Relaxed surfaces of AcCo2Al9 (P6/mmm)

Miller indices refer to the conventional cell with roughly a = 7.8 Å, c = 3.9 Å. A slab's termination, or an adsorbate's site, needn't be the most stable one. Unless it was free, the lattice is the bulk crystal's, which may come from another functional.

A (10-10) slab (4 Ac, 36 Al and 8 Co atoms), relaxed in r2SCAN:
48
Lattice="3.9378 0 0 0 15.6294 0 0 0 29.3355" pbc="T T F"
Al 0 3.334 7.744
Ac 0 0 8.449
Al 1.969 13.049 9.28
Al 1.969 2.532 9.442
Al 1.969 5.238 9.428
Al 1.969 10.413 9.436
Co 0 3.929 10.071
Co 0 11.753 10.073
Al 1.969 7.827 10.681
Al 1.969 0.049 10.968
Al 0 9.746 11.144
Al 0 5.926 11.195
Al 0 13.655 11.295
Al 0 2.05 11.383
Al 1.969 11.757 11.749
Al 1.969 3.954 11.792
Co 0 0.019 12.425
Co 0 7.849 12.409
Al 1.969 9.23 13.131
Al 1.969 6.494 13.153
Al 1.969 14.228 13.239
Al 1.969 1.446 13.261
Al 0 0.005 14.668
Ac 0 4.101 14.668
Al 0 7.877 14.668
Ac 0 11.641 14.668
Al 1.969 1.446 16.074
Al 1.969 14.228 16.097
Al 1.969 6.494 16.182
Al 1.969 9.23 16.205
Co 0 0.019 16.911
Co 0 7.849 16.926
Al 1.969 3.954 17.543
Al 1.969 11.757 17.586
Al 0 2.05 17.952
Al 0 13.655 18.041
Al 0 5.926 18.141
Al 0 9.746 18.191
Al 1.969 0.049 18.368
Al 1.969 7.827 18.655
Co 0 3.929 19.264
Co 0 11.753 19.262
Al 1.969 2.532 19.894
Al 1.969 5.238 19.907
Al 1.969 10.413 19.9
Al 1.969 13.049 20.056
Ac 0 0 20.886
Al 0 3.334 21.591

A (10-10) slab (2 Ac, 18 Al and 4 Co atoms), relaxed in r2SCAN with the first 10 atoms held:
24
Lattice="3.9378 0 0 0 7.8147 0 0 0 27.8797" pbc="T T F"
Al 0 1.954 11.284
Al 0 5.861 11.284
Al 1.969 3.907 11.756
Co 0 0 12.412
Al 1.969 1.386 13.212
Al 1.969 6.429 13.212
Al 0 0 14.668
Ac 0 3.907 14.668
Al 1.969 1.386 16.124
Al 1.969 6.429 16.124
Al 0 3.907 7.721
Ac 0 0 8.345
Al 1.969 2.56 9.308
Al 1.969 5.255 9.308
Co 0 3.907 10.118
Al 1.969 0 10.902
Co 0 0 16.896
Al 1.969 3.907 17.494
Al 0 1.908 18.118
Al 0 5.907 18.118
Al 1.969 0 18.586
Co 0 3.907 19.172
Al 1.969 2.596 19.837
Al 1.969 5.218 19.837

A (20-21) slab (4 Ac, 36 Al and 8 Co atoms), relaxed in r2SCAN:
48
Lattice="7.8147 0 0 3.9074 10.3839 0 0 0 25.3494" pbc="T T F"
Al 7.815 0.548 8.14
Co 7.815 2.949 8.089
Al 2.094 2.206 8.506
Al 5.72 2.206 8.506
Al 6.481 4.896 8.583
Al 9.148 4.896 8.583
Al 7.815 7.513 8.721
Ac 3.907 7.321 9.05
Al 6.408 9.872 9.018
Al 9.221 9.872 9.018
Co 3.907 1.442 9.656
Al 3.907 3.976 9.652
Al 7.815 3.322 10.39
Co 7.815 5.989 10.529
Al 6.445 7.964 11.21
Al 9.184 7.964 11.21
Al 1.958 5.17 11.312
Al 5.857 5.17 11.312
Al 3.907 0.017 11.418
Al 2.527 2.43 11.479
Al 5.288 2.43 11.479
Ac 3.907 10.31 11.616
Co 3.907 4.449 12.219
Al 3.907 6.955 12.37
Al 7.815 6.415 12.98
Co 7.815 8.921 13.131
Ac 7.815 3.061 13.733
Al 2.527 0.556 13.87
Al 5.288 0.556 13.87
Al 3.907 2.969 13.931
Al 5.865 8.201 14.038
Al 9.764 8.201 14.038
Al 2.538 5.407 14.139
Al 5.277 5.407 14.139
Co 3.907 7.381 14.821
Al 3.907 10.048 14.959
Co 3.907 1.544 15.694
Al 7.815 9.394 15.697
Al 2.501 3.499 16.331
Al 5.314 3.499 16.331
Ac 7.815 6.05 16.3
Al 3.907 5.858 16.629
Al 2.094 0.78 16.844
Al 5.72 0.78 16.844
Al 5.241 8.474 16.766
Al 10.389 8.474 16.766
Al 7.815 2.438 17.21
Co 7.815 0.038 17.261

A (11-20) slab (3 Ac, 27 Al and 6 Co atoms), relaxed in r2SCAN:
36
Lattice="3.9378 0 0 0 13.5355 0 0 0 27.5221" pbc="T T F"
Al 0 2.813 8.09
Al 1.969 5.286 8.559
Al 1.969 8.246 8.576
Al 0 6.802 9.721
Co 0 4.5 9.769
Co 0 9.079 9.793
Al 1.969 10.634 9.79
Al 1.969 2.914 9.932
Ac 0 13.521 10.092
Al 1.969 5.376 11.237
Al 1.969 8.275 11.245
Al 0 3.487 11.81
Al 0 10.181 11.767
Al 1.969 1.542 12.403
Al 1.969 12.076 12.406
Al 0 0.04 13.761
Co 0 2.31 13.761
Al 1.969 3.936 13.761
Ac 0 6.872 13.761
Al 1.969 9.7 13.761
Co 0 11.31 13.761
Al 1.969 1.542 15.119
Al 1.969 12.076 15.116
Al 0 3.487 15.712
Al 0 10.181 15.756
Al 1.969 5.376 16.285
Al 1.969 8.275 16.277
Ac 0 13.521 17.43
Al 1.969 2.914 17.59
Co 0 9.079 17.729
Al 1.969 10.634 17.732
Co 0 4.5 17.753
Al 0 6.802 17.801
Al 1.969 8.246 18.946
Al 1.969 5.286 18.963
Al 0 2.813 19.432

A (10-11) slab (8 Ac, 72 Al and 16 Co atoms), relaxed in r2SCAN:
96
Lattice="7.8147 0 0 0 15.6599 0 0 0 29.4143" pbc="T T F"
Al 3.907 0.273 7.947
Ac 0 0.165 8.145
Al 0 3.6 8.438
Al 3.907 11.518 8.542
Al 2.476 2.368 8.923
Al 5.338 2.368 8.923
Co 3.907 13.879 9.05
Al 1.496 10.237 9.147
Al 6.318 10.237 9.147
Co 0 5.894 9.182
Al 2.082 5.045 9.38
Al 5.733 5.045 9.38
Al 1.855 12.935 9.374
Al 5.96 12.935 9.374
Co 0 11.82 10.145
Co 3.907 3.948 10.197
Al 1.377 7.612 10.191
Al 6.437 7.612 10.191
Al 2.535 15.469 10.328
Al 5.28 15.469 10.328
Al 3.907 6.29 11.008
Al 0 14.142 11.048
Al 3.907 2.019 11.331
Al 0 9.824 11.333
Ac 3.907 9.531 11.402
Al 3.907 13.301 11.438
Ac 0 1.915 11.508
Al 0 5.489 11.492
Al 1.412 12.058 12.192
Al 6.403 12.058 12.192
Al 2.515 4.253 12.263
Al 5.299 4.253 12.263
Co 3.907 0.077 12.467
Co 0 7.866 12.455
Al 1.979 6.894 12.914
Al 5.836 6.894 12.914
Al 1.989 14.679 12.984
Al 5.825 14.679 12.984
Co 0 13.755 13.522
Co 3.907 5.92 13.6
Al 2.532 1.729 13.784
Al 5.283 1.729 13.784
Al 1.385 9.542 13.751
Al 6.43 9.542 13.751
Al 0 0.442 14.495
Al 3.907 8.28 14.516
Ac 0 3.968 14.75
Al 3.907 3.966 14.747
Al 0 11.785 14.667
Ac 3.907 11.783 14.665
Al 0 7.471 14.898
Al 3.907 15.309 14.919
Al 1.376 14.022 15.631
Al 6.439 14.022 15.631
Al 2.522 6.21 15.663
Al 5.292 6.21 15.663
Co 0 9.831 15.815
Co 3.907 1.996 15.892
Al 1.918 1.073 16.43
Al 5.897 1.073 16.43
Al 1.929 8.857 16.5
Al 5.886 8.857 16.5
Co 0 0.014 16.947
Co 3.907 7.885 16.959
Al 2.496 3.693 17.222
Al 5.319 3.693 17.222
Al 1.392 11.498 17.151
Al 6.423 11.498 17.151
Al 3.907 10.262 17.922
Ac 3.907 13.837 17.907
Al 0 2.45 17.977
Ac 0 6.221 18.012
Al 3.907 5.927 18.081
Al 0 13.732 18.083
Al 3.907 1.609 18.366
Al 0 9.462 18.407
Al 1.372 0.282 19.087
Al 6.442 0.282 19.087
Al 2.53 8.14 19.223
Al 5.285 8.14 19.223
Co 0 11.803 19.217
Co 3.907 3.932 19.269
Al 2.052 2.816 20.04
Al 5.763 2.816 20.04
Al 1.826 10.706 20.034
Al 5.989 10.706 20.034
Co 3.907 9.858 20.232
Al 2.411 5.515 20.267
Al 5.404 5.515 20.267
Co 0 1.872 20.365
Al 1.431 13.383 20.491
Al 6.384 13.383 20.491
Al 0 4.233 20.872
Al 3.907 12.151 20.976
Ac 3.907 15.586 21.269
Al 0 15.479 21.467

A (30-31) slab (6 Ac, 54 Al and 12 Co atoms), relaxed in r2SCAN with the first 28 atoms held:
72
Lattice="7.8147 0 0 3.9074 13.6146 0 0 0 27.5447" pbc="T T F"
Co 3.907 2.295 11.815
Al 3.907 6.834 11.815
Ac 7.815 6.834 11.815
Co 3.907 11.372 11.815
Al 2.522 4.402 12.099
Al 5.293 4.402 12.099
Al 7.815 13.406 12.225
Al 1.954 1.735 12.794
Al 5.861 1.735 12.794
Al 7.815 3.678 13.363
Al 5.293 12.682 13.488
Al 10.336 12.682 13.488
Co 7.815 1.174 13.772
Co 3.907 5.712 13.772
Al 3.907 10.25 13.772
Ac 7.815 10.25 13.772
Al 2.522 7.818 14.057
Al 5.293 7.818 14.057
Al 3.907 3.208 14.182
Al 1.954 5.151 14.751
Al 5.861 5.151 14.751
Al 7.815 7.095 15.32
Al 1.386 2.485 15.445
Al 6.429 2.485 15.445
Ac 3.907 0.053 15.73
Al 7.815 0.053 15.73
Co 7.815 4.591 15.73
Co 3.907 9.129 15.73
Al 7.822 13.554 7.794
Co 7.815 9.058 8.088
Al 6.483 11.052 8.176
Al 9.148 11.052 8.175
Ac 3.907 13.27 8.257
Al 7.815 6.678 8.411
Al 5.738 8.406 8.617
Al 9.892 8.406 8.617
Al 3.908 10.324 9.42
Al 2.51 5.842 9.56
Al 5.305 5.842 9.56
Al 3.907 3.478 9.742
Co 3.908 7.889 9.858
Co 7.815 12.497 9.893
Ac 7.816 3.425 10.017
Al 2.551 0.996 10.085
Al 5.265 0.996 10.086
Al 7.815 9.92 10.278
Al 5.874 11.878 10.83
Al 9.755 11.878 10.83
Al 7.815 0.235 11.46
Al 5.295 9.233 11.499
Al 10.335 9.233 11.499
Al 5.284 11.241 16.073
Al 10.345 11.241 16.072
Al 3.908 6.652 16.188
Al 5.844 8.573 16.757
Al 9.786 8.573 16.757
Al 7.815 10.612 17.206
Al 6.47 5.952 17.44
Al 9.159 5.952 17.439
Ac 3.908 3.528 17.517
Co 7.815 8 17.682
Co 3.908 12.598 17.673
Al 7.814 3.407 17.801
Al 1.398 1.021 17.99
Al 6.417 1.021 17.989
Al 3.908 10.03 18.164
Al 5.714 12.03 18.921
Al 9.916 12.03 18.921
Al 3.908 0.145 19.125
Al 6.493 9.419 19.225
Al 9.137 9.419 19.225
Co 7.815 11.402 19.459

A (11-21) slab (4 Ac, 36 Al and 8 Co atoms), relaxed in r2SCAN with the first 18 atoms held:
48
Lattice="8.7508 0 0 -1.7174 8.5806 0 0 0 25.9107" pbc="T T F"
Ac 0 0 11.077
Co 5.261 2.86 11.077
Al 3.517 4.29 11.077
Co 1.772 5.72 11.077
Al 6.147 5.203 11.48
Al 3.896 7.049 11.48
Al 5.261 1.081 12.463
Al 7.385 2.927 12.463
Al 0.027 5.371 12.463
Al 1.42 7.816 12.463
Al 4.91 3.693 13.447
Al 2.658 5.539 13.447
Ac 1.772 2.162 13.85
Co 7.033 5.022 13.85
Al 5.289 6.452 13.85
Co 3.544 7.882 13.85
Al 7.385 0.63 14.253
Al -0.831 7.365 14.253
Al 1.8 2.196 7.898
Al 8 1.332 8.086
Al -0.264 8.106 8.086
Co 3.483 0.776 8.423
Co 0.077 3.567 8.423
Al 4.317 3.003 8.649
Al 2.097 4.822 8.649
Ac 5.185 6.326 8.552
Al 5.637 0.79 9.576
Al 6.913 3.317 9.551
Al -0.332 5.683 9.576
Al 1.896 7.43 9.551
Al 3.128 1.517 10.643
Al 0.874 3.364 10.643
Al 4.909 1.398 15.223
Al 7.072 3.234 15.217
Al 0.408 5.088 15.223
Al 1.783 7.569 15.217
Al 6.72 5.85 16.334
Al 4.417 7.737 16.334
Co 6.998 1.455 16.593
Ac 3.579 4.366 16.616
Co 0.053 7.148 16.593
Al 7.016 8.56 16.773
Al 2.574 0.91 17.05
Al 0.387 2.702 17.05
Al 6.693 3.459 17.921
Al 2.079 7.241 17.921
Al 5.099 1.226 17.967
Al 0.201 5.24 17.967

A (21-31) slab (5 Ac, 45 Al and 10 Co atoms), relaxed in r2SCAN with the first 22 atoms held:
60
Lattice="8.7508 0 0 0.0545 11.0946 0 0 0 26.5255" pbc="T T F"
Al 0.941 10.712 11.28
Al 6.682 6.955 11.417
Co 0.055 8.342 11.475
Al 4.91 2.393 11.579
Al 3.517 0.026 12.19
Ac 3.544 5.573 12.19
Al 2.178 8.753 12.801
Co 7.033 2.804 12.905
Al 0.406 4.191 12.963
Al 6.147 0.434 13.101
Al 0.027 1.419 13.263
Al 0.055 6.966 13.263
Al 2.658 2.404 13.425
Co 1.772 0.034 13.62
Al 8.454 9.742 13.562
Al 6.682 5.179 13.724
Al 5.289 2.812 14.335
Ac 5.316 8.36 14.335
Al 3.896 0.445 14.946
Co 0.055 5.59 15.05
Al 2.178 6.977 15.108
Al 7.919 3.221 15.246
Ac 8.54 10.942 8.302
Al 7.413 3.238 8.55
Al 5.34 6.87 8.64
Al 5.56 9.682 8.624
Co 3.609 8.336 8.737
Al 5.252 1.49 8.848
Al 2.792 6.08 8.929
Al 7.847 7.796 9.108
Al 4.933 4.194 9.247
Co 7.047 5.52 9.343
Al 3.176 10.689 9.317
Al 1.698 8.363 9.885
Ac 1.851 2.76 10.127
Al 0.418 5.923 10.558
Co 5.262 0.064 10.744
Al 7.342 1.437 10.851
Al 4.396 8.728 10.928
Al 7.028 4.201 11.132
Al 7.006 9.691 11.117
Al 1.87 9.735 15.379
Al 1.773 4.181 15.467
Al 4.447 5.213 15.55
Al 1.45 1.441 15.769
Co 3.529 2.782 15.784
Al 8.443 7.963 15.817
Ac 7.053 0.098 16.466
Al 7.122 5.584 16.588
Al 5.644 3.29 17.132
Co 1.793 8.382 17.167
Al 3.949 9.686 17.271
Al 1.001 6.083 17.359
Al 3.678 1.259 17.56
Al 3.233 4.321 17.763
Co 5.238 5.595 17.774
Al 3.525 7.043 17.832
Al 6.148 7.895 17.76
Al 1.52 10.698 17.917
Al 8.597 8.645 18.432

A (21-30) slab (4 Ac, 36 Al and 8 Co atoms), relaxed in r2SCAN with the first 18 atoms held:
48
Lattice="3.9378 0 0 0 20.6758 0 0 0 26.7458" pbc="T T F"
Al 1.969 10.432 11.365
Co 0 8.861 11.668
Al 0 6.646 12.094
Al 0 16.984 12.094
Co 0 4.431 12.52
Al 1.969 2.859 12.823
Al 1.969 15.198 13.016
Al 1.969 8.337 13.18
Ac 0 0 13.373
Al 0 10.338 13.373
Al 1.969 12.339 13.566
Al 1.969 5.478 13.73
Al 1.969 17.817 13.923
Co 0 16.245 14.226
Al 0 3.692 14.652
Al 0 14.03 14.652
Co 0 11.815 15.078
Al 1.969 10.243 15.381
Al 1.969 0.383 8.009
Al 0 15.753 8.5
Al 1.969 18.212 8.55
Al 1.969 2.965 8.69
Ac 0 5.738 8.759
Co 0 1.477 9.044
Al 0 9.752 9.47
Al 0 19.904 9.453
Co 0 17.653 9.914
Al 1.969 16.122 10.314
Al 1.969 7.892 10.429
Al 1.969 0.952 10.624
Al 0 2.908 10.793
Ac 0 13.274 10.924
Al 1.969 4.919 11.116
Al 1.969 18.772 11.178
Al 1.969 1.942 15.54
Ac 0 7.364 15.683
Al 1.969 15.678 15.799
Al 0 17.665 15.99
Al 1.969 19.795 16.055
Al 1.969 12.834 16.209
Al 1.969 4.545 16.486
Co 0 3.039 16.817
Al 0 10.658 17.155
Al 0 0.819 17.329
Co 0 19.236 17.633
Al 1.969 17.77 17.822
Al 1.969 2.485 18.15
Al 1.969 20.232 18.692
